Relaxed surfaces of Lu2Hf2O7 (Fd-3m)

Miller indices refer to the conventional cell with roughly a = 10.3 Å. A slab's termination, or an adsorbate's site, needn't be the most stable one. Unless it was free, the lattice is the bulk crystal's, which may come from another functional.

A (331) slab (20 Hf, 20 Lu and 70 O atoms), relaxed in r2SCAN with the first 43 atoms held:
110
Lattice="7.3282 0 0 3.6641 15.9714 0 0 0 27.0472" pbc="T T F"
Hf 3.664 0.841 11.484
Hf 7.328 0.841 11.484
Lu 5.496 8.826 11.484
Hf 9.16 8.826 11.484
O 9.16 15.894 11.7
O 3.415 7.623 12.023
O 7.577 7.623 12.023
O 5.496 13.372 12.294
O 9.16 13.029 12.375
O 3.913 5.101 12.617
O 7.079 5.101 12.617
O 3.913 2.465 12.727
O 7.079 2.465 12.727
Lu 1.832 3.783 12.672
Hf 5.496 3.783 12.672
Lu 3.664 11.768 12.672
Lu 7.328 11.768 12.672
O 5.496 10.508 12.97
O 9.16 10.165 13.05
O 3.913 15.914 13.322
O 7.079 15.914 13.322
O 5.496 7.643 13.645
Hf 3.664 6.725 13.861
Hf 7.328 6.725 13.861
Hf 5.496 14.711 13.861
Lu 9.16 14.711 13.861
O 1.832 5.806 14.078
O 3.913 13.507 14.401
O 7.079 13.507 14.401
O 5.496 3.285 14.672
O 1.832 2.942 14.753
Lu 3.664 1.681 15.05
Lu 7.328 1.681 15.05
Lu 5.496 9.667 15.05
Hf 9.16 9.667 15.05
O 3.415 10.985 14.995
O 7.577 10.985 14.995
O 3.415 8.349 15.105
O 7.577 8.349 15.105
O 5.496 0.42 15.347
O 1.832 0.078 15.428
O 3.913 5.827 15.699
O 7.079 5.827 15.699
O 1.832 1.195 7.88
O 3.554 6.727 7.924
O 7.438 6.727 7.924
O 3.488 9.307 7.913
O 7.504 9.307 7.913
Hf 1.832 7.818 7.982
Lu 5.496 7.777 7.956
O 5.496 14.389 8.276
O 9.16 15.037 8.39
Lu 3.854 15.827 8.383
Lu 7.138 15.827 8.383
O 9.16 11.74 8.561
O 3.735 4.042 8.663
O 7.257 4.042 8.663
O 5.496 11.563 8.746
Hf 3.594 10.973 9.029
Hf 7.398 10.973 9.029
Lu 1.832 2.931 9.136
Hf 5.496 3.156 9.103
O 4.146 1.602 9.601
O 6.846 1.602 9.601
O 5.496 7.256 9.946
O 1.832 7.466 9.867
Lu 3.638 5.786 10.109
Lu 7.355 5.786 10.109
Hf 5.496 13.544 10.163
O 3.665 12.557 10.427
O 7.328 12.557 10.427
Lu 9.16 13.938 10.376
O 4.073 15.12 10.384
O 6.919 15.12 10.384
O 5.496 4.384 10.609
O 1.832 4.695 10.633
O 3.553 9.931 10.744
O 7.439 9.931 10.744
O 1.832 1.805 11.136
O 9.16 13.546 16.045
Lu 1.832 4.694 16.341
Hf 5.496 4.732 16.437
Hf 3.663 12.562 16.378
Hf 7.329 12.562 16.378
O 5.496 11.633 16.562
O 3.834 3.441 16.826
O 7.158 3.441 16.826
O 5.496 8.804 16.954
O 9.16 9.105 17.012
O 3.735 0.874 17.241
O 7.257 0.874 17.241
Lu 9.16 15.38 17.169
Lu 3.677 7.517 17.351
Lu 7.315 7.517 17.351
O 4.012 14.301 17.436
O 6.98 14.301 17.436
Hf 5.496 15.664 17.435
O 1.832 6.431 17.535
O 5.496 6.145 17.844
O 3.208 11.529 18.019
O 7.784 11.529 18.019
Lu 5.496 10.236 18.421
Hf 3.53 2.406 18.486
Hf 7.463 2.406 18.486
O 1.832 3.572 18.522
Hf 9.16 10.103 18.635
O 1.832 1.077 18.982
O 3.644 9.106 19.016
O 7.348 9.106 19.016
O 5.496 2.456 19.124

A (211) slab (20 Hf, 20 Lu and 70 O atoms), relaxed in r2SCAN with the first 38 atoms held:
110
Lattice="7.3282 0 0 0 17.9504 0 0 0 25.8174" pbc="T T F"
O 1.832 5.032 11.081
O 1.832 9.52 11.081
O 3.913 11.016 11.707
O 7.079 11.016 11.707
O 3.913 15.503 11.707
O 7.079 15.503 11.707
Lu 0 0 11.851
Lu 3.664 0 11.851
Hf 0 8.975 11.851
Hf 3.664 8.975 11.851
O 0.249 2.447 11.995
O 3.415 2.447 11.995
O 0.249 6.935 11.995
O 3.415 6.935 11.995
O 5.496 8.43 12.621
O 5.496 12.918 12.621
Hf 1.832 5.983 12.909
Lu 5.496 5.983 12.909
O 1.832 12.715 12.909
Lu 1.832 14.959 12.909
Hf 5.496 14.959 12.909
O 1.832 17.202 12.909
O 5.496 3.536 13.196
O 5.496 16.999 13.196
O 0.249 5.032 13.823
O 3.415 5.032 13.823
O 0.249 9.52 13.823
O 3.415 9.52 13.823
Hf 0 2.992 13.966
Hf 3.664 2.992 13.966
Lu 0 11.967 13.966
Lu 3.664 11.967 13.966
O 3.913 0.951 14.11
O 7.079 0.951 14.11
O 3.913 14.414 14.11
O 7.079 14.414 14.11
O 1.832 2.447 14.737
O 1.832 6.935 14.737
O 2.864 1.237 7.502
O 6.156 10.068 7.541
O 0.016 0.197 7.583
O 0.22 13.948 7.593
Hf 3.92 2.731 7.729
Lu 7.319 11.976 7.889
O 5.479 6.556 8.435
O 2.009 15.766 8.451
Hf 5.552 8.525 8.555
Hf 1.644 17.771 8.578
O 5.298 2.074 8.747
O 1.68 11.059 8.705
O 1.792 6.828 8.926
Lu 5.726 17.733 8.945
O 5.491 15.483 9.025
O 3.136 3.823 9.125
Lu 1.783 8.995 9.069
Hf 0.188 14.915 9.342
O 0.081 3.716 9.654
O 3.941 8.701 9.688
Hf 3.579 15.186 9.713
O 3.622 17.294 9.724
O 7.022 8.512 9.82
O 7.014 12.802 9.815
Lu 0.002 5.848 9.851
Lu 3.546 5.937 9.862
O 4.006 13.061 9.912
O 0.199 17.032 9.855
O 1.728 1.045 10.281
Hf 1.706 2.971 10.609
O 1.804 14.287 10.573
Lu 1.987 12.165 10.718
Lu 5.673 2.931 10.873
O 5.39 5.203 10.888
Hf 5.459 12.103 10.917
O 5.556 0.777 11.004
O 5.556 11.19 14.813
O 5.39 6.764 14.929
Lu 5.673 9.036 14.944
Hf 5.459 17.814 14.9
Lu 1.987 17.753 15.099
Hf 1.706 8.996 15.209
O 1.804 15.631 15.244
O 1.728 10.922 15.537
O 4.006 16.856 15.906
O 7.022 3.455 15.997
Lu 3.546 6.03 15.955
Lu 0.002 6.119 15.967
O 0.199 12.885 15.962
O 7.014 17.115 16.003
O 3.941 3.266 16.129
O 3.622 12.623 16.094
Hf 3.579 14.732 16.104
O 0.081 8.251 16.163
Hf 0.188 15.002 16.476
Lu 1.783 2.972 16.748
O 3.136 8.144 16.693
O 5.491 14.434 16.792
O 1.792 5.139 16.892
Lu 5.726 12.184 16.872
O 1.68 0.908 17.112
O 5.298 9.893 17.07
Hf 1.644 12.147 17.239
Hf 5.552 3.442 17.262
O 5.479 5.411 17.382
O 2.009 14.151 17.366
Lu 7.319 17.942 17.928
Hf 3.92 9.236 18.088
O 0.016 11.77 18.235
O 0.22 15.969 18.225
O 6.156 1.899 18.276
O 2.864 10.73 18.316

A (110) slab (12 Hf, 12 Lu and 42 O atoms), relaxed in r2SCAN with the first 22 atoms held:
66
Lattice="7.3282 0 0 0 10.3636 0 0 0 24.6491" pbc="T T F"
Hf 0 0 11.284
Hf 3.664 0 11.284
O 1.832 0.944 11.284
O 5.496 3.534 11.284
O 1.832 3.886 11.284
Lu 0 5.182 11.284
Lu 3.664 5.182 11.284
O 5.496 6.477 11.284
O 1.832 6.829 11.284
O 5.496 9.42 11.284
O 3.913 1.295 12.867
O 7.079 1.295 12.867
O 0.249 9.068 12.867
O 3.415 9.068 12.867
Lu 1.832 2.591 13.116
Hf 5.496 2.591 13.116
Hf 1.832 7.773 13.116
Lu 5.496 7.773 13.116
O 3.913 3.886 13.365
O 7.079 3.886 13.365
O 0.249 6.477 13.365
O 3.415 6.477 13.365
O 1.833 5.166 6.831
O 5.497 5.197 6.831
O 5.493 1.528 7.55
O 1.829 8.835 7.55
Hf 0.001 5.181 7.589
Hf 3.665 5.183 7.589
O 1.83 1.228 7.849
O 5.494 9.136 7.849
Lu 3.664 0.002 7.904
Lu 0 10.361 7.904
O 3.718 3.805 8.937
O 7.275 3.81 8.948
O 0.053 6.559 8.937
O 3.611 6.554 8.948
Hf 5.496 2.565 9.237
Hf 1.832 7.799 9.237
Lu 1.829 2.397 9.618
Lu 5.493 7.966 9.618
O 3.971 1.315 9.725
O 7.019 1.311 9.724
O 0.307 9.048 9.725
O 3.355 9.053 9.724
O 1.777 1.237 14.81
O 5.441 9.127 14.81
Lu 3.67 0.072 14.91
O 5.56 1.466 14.94
O 1.715 3.898 14.942
O 5.38 6.465 14.942
O 1.895 8.897 14.94
Lu 0.006 10.292 14.91
Hf 3.743 5.096 15.026
Hf 0.079 5.268 15.026
O 5.729 4.086 15.436
O 2.065 6.277 15.436
Lu 1.942 2.506 16.584
Hf 5.326 2.546 16.626
Hf 1.662 7.817 16.626
Lu 5.606 7.857 16.584
O 3.719 1.205 16.778
O 3.641 3.898 16.777
O 7.305 6.465 16.777
O 0.055 9.159 16.778
O 7.198 2.333 17.22
O 3.534 8.031 17.22

A (111) slab (16 Hf, 16 Lu and 56 O atoms), relaxed in r2SCAN with the first 38 atoms held:
88
Lattice="7.3282 0 0 0 12.6928 0 0 0 27.2069" pbc="T T F"
Hf 0 2.115 11.563
Hf 3.664 2.115 11.563
Lu 1.832 5.289 11.563
Hf 5.496 5.289 11.563
Hf 0 8.462 11.563
Hf 3.664 8.462 11.563
Hf 1.832 11.635 11.563
Lu 5.496 11.635 11.563
O 5.496 1.345 12.108
O 3.913 4.087 12.108
O 7.079 4.087 12.108
O 1.832 7.692 12.108
O 0.249 10.434 12.108
O 3.415 10.434 12.108
O 0.249 1.972 13.603
O 3.415 1.972 13.603
O 5.496 5.576 13.603
O 3.913 8.318 13.603
O 7.079 8.318 13.603
O 1.832 11.922 13.603
O 1.832 5.289 13.807
O 5.496 11.635 13.807
Hf 1.832 1.058 14.555
Lu 5.496 1.058 14.555
Lu 0 4.231 14.555
Lu 3.664 4.231 14.555
Lu 1.832 7.404 14.555
Hf 5.496 7.404 14.555
Lu 0 10.577 14.555
Lu 3.664 10.577 14.555
O 5.496 3.173 15.303
O 1.832 9.52 15.303
O 0.249 0.144 15.506
O 3.415 0.144 15.506
O 1.832 2.886 15.506
O 3.913 6.49 15.506
O 7.079 6.49 15.506
O 5.496 9.232 15.506
O 3.562 10.468 7.641
O 1.885 7.485 7.659
O 3.675 4.203 7.916
O 1.804 0.979 7.965
O 5.4 7.498 8.041
Hf 2.01 9.356 8.331
Lu 3.63 6.259 8.602
Lu 2.042 3.039 8.716
Lu 3.427 12.464 8.712
Hf 5.322 3.292 8.785
Lu 0 6.653 8.757
Lu 5.264 9.454 8.78
Lu 0.092 0.147 8.882
O 5.579 11.686 9.25
O 3.95 1.929 9.291
O 6.995 2.249 9.349
O 5.811 5.115 9.3
O 1.638 5.233 9.383
O 0.24 8.831 9.366
O 1.646 11.249 9.389
O 3.307 8.721 9.578
O 3.397 0.082 10.949
O 1.852 2.784 10.901
O 3.924 6.48 10.871
O 0.285 0.175 11.003
O 7.026 6.581 10.989
O 5.479 9.233 10.973
O 5.496 0.982 16.779
O 0.077 4.259 16.77
O 3.588 4.258 16.772
O 1.832 7.303 16.777
O 3.797 10.645 16.872
O 7.195 10.645 16.874
Lu 5.497 3.186 17.386
Lu 1.831 9.528 17.399
Hf 3.714 0 17.529
Hf 7.278 0 17.528
Hf 1.832 3.294 17.531
Hf 3.556 6.25 17.526
Hf 0.109 6.25 17.525
Hf 5.496 9.448 17.607
O 5.496 5.627 18.04
O 1.832 12.057 18.049
O 0.344 1.951 18.062
O 3.32 1.95 18.063
O 3.965 8.184 18.078
O 7.028 8.185 18.076
O 1.832 5.264 18.406
O 5.496 12.101 18.621
O 5.494 10.756 19.196

A (111) slab (24 Hf, 24 Lu and 84 O atoms), relaxed in r2SCAN with the first 57 atoms held:
132
Lattice="12.6928 0 0 6.3464 10.9923 0 0 0 27.2069" pbc="T T F"
Hf 2.115 0 11.563
Hf 8.462 0 11.563
Lu 5.289 1.832 11.563
Hf 11.635 1.832 11.563
Hf 2.115 3.664 11.563
Hf 8.462 3.664 11.563
Hf 5.289 5.496 11.563
Lu 11.635 5.496 11.563
Hf 8.462 7.328 11.563
Hf 14.808 7.328 11.563
Lu 5.289 9.16 11.563
Hf 11.635 9.16 11.563
O 10.434 0.249 12.108
O 7.692 1.832 12.108
O 10.434 3.415 12.108
O 4.087 3.913 12.108
O 14.038 5.496 12.108
O 4.087 7.079 12.108
O 10.434 7.577 12.108
O 7.692 9.16 12.108
O 10.434 10.743 12.108
O 1.972 0.249 13.603
O 11.922 1.832 13.603
O 1.972 3.415 13.603
O 8.318 3.913 13.603
O 5.576 5.496 13.603
O 8.318 7.079 13.603
O 14.665 7.577 13.603
O 11.922 9.16 13.603
O 14.665 10.743 13.603
O 5.289 1.832 13.807
O 11.635 5.496 13.807
O 5.289 9.16 13.807
Lu 4.231 0 14.555
Lu 10.577 0 14.555
Hf 1.058 1.832 14.555
Lu 7.404 1.832 14.555
Lu 4.231 3.664 14.555
Lu 10.577 3.664 14.555
Hf 7.404 5.496 14.555
Lu 13.751 5.496 14.555
Lu 4.231 7.328 14.555
Lu 10.577 7.328 14.555
Lu 7.404 9.16 14.555
Hf 13.751 9.16 14.555
O 9.52 1.832 15.303
O 3.173 5.496 15.303
O 9.52 9.16 15.303
O 0.144 0.249 15.506
O 2.886 1.832 15.506
O 12.837 3.415 15.506
O 6.49 3.913 15.506
O 9.232 5.496 15.506
O 6.49 7.079 15.506
O 12.837 7.577 15.506
O 15.579 9.16 15.506
O 12.837 10.743 15.506
O 10.497 0.015 7.659
O 7.458 1.77 7.659
O 4.258 3.741 7.661
O 4.257 7.251 7.658
O 7.457 9.223 7.661
O 10.497 10.976 7.658
O 1.075 1.802 8.051
O 7.37 5.496 8.051
O 13.768 9.19 8.051
Hf 9.363 1.56 8.367
Hf 3.488 5.496 8.368
Hf 9.362 9.433 8.368
Lu 6.247 0.008 8.584
Lu 3.231 1.913 8.585
Lu 6.39 3.573 8.585
Lu 6.388 7.418 8.585
Lu 15.922 9.078 8.584
Lu 18.939 10.985 8.585
Lu 12.803 3.474 8.898
Lu 9.3 5.497 8.898
Lu 12.803 7.518 8.898
O 11.635 5.497 8.979
O 5.289 1.831 9.447
O 11.22 2.015 9.384
O 8.828 3.396 9.384
O 14.857 4.116 9.385
O 14.858 6.878 9.384
O 8.829 7.597 9.385
O 11.221 8.978 9.384
O 5.288 9.16 9.447
O 8.643 0.315 9.57
O 4.928 5.499 9.568
O 8.644 10.682 9.568
O 12.846 0.327 10.91
O 2.812 1.863 10.911
O 6.553 3.96 10.91
O 6.554 7.031 10.911
O 15.505 9.13 10.91
O 12.847 10.664 10.91
O 12.826 3.434 11.018
O 9.254 5.496 11.018
O 12.825 7.557 11.018
O 4.272 0.072 16.788
O 7.321 1.831 16.788
O 4.273 3.592 16.788
O 10.62 3.739 16.785
O 13.664 5.496 16.785
O 10.621 7.253 16.785
O 4.273 7.4 16.788
O 7.321 9.161 16.788
O 16.965 10.92 16.788
Lu 9.52 1.833 17.384
Lu 15.864 5.496 17.384
Lu 9.521 9.159 17.384
Hf 6.291 0.096 17.533
Hf 3.284 1.832 17.533
Hf 6.291 3.568 17.533
Hf 12.637 3.76 17.534
Hf 9.63 5.496 17.534
Hf 12.637 7.232 17.534
Hf 6.291 7.424 17.533
Hf 15.977 9.16 17.533
Hf 6.291 10.896 17.533
O 1.921 0.338 18.057
O 12.02 1.833 18.055
O 14.615 3.332 18.055
O 8.27 3.998 18.055
O 5.679 5.496 18.057
O 8.271 6.995 18.055
O 14.615 7.661 18.055
O 12.02 9.159 18.055
O 14.613 10.655 18.057
O 5.289 1.832 18.405
O 11.635 5.496 18.407
O 5.289 9.16 18.405
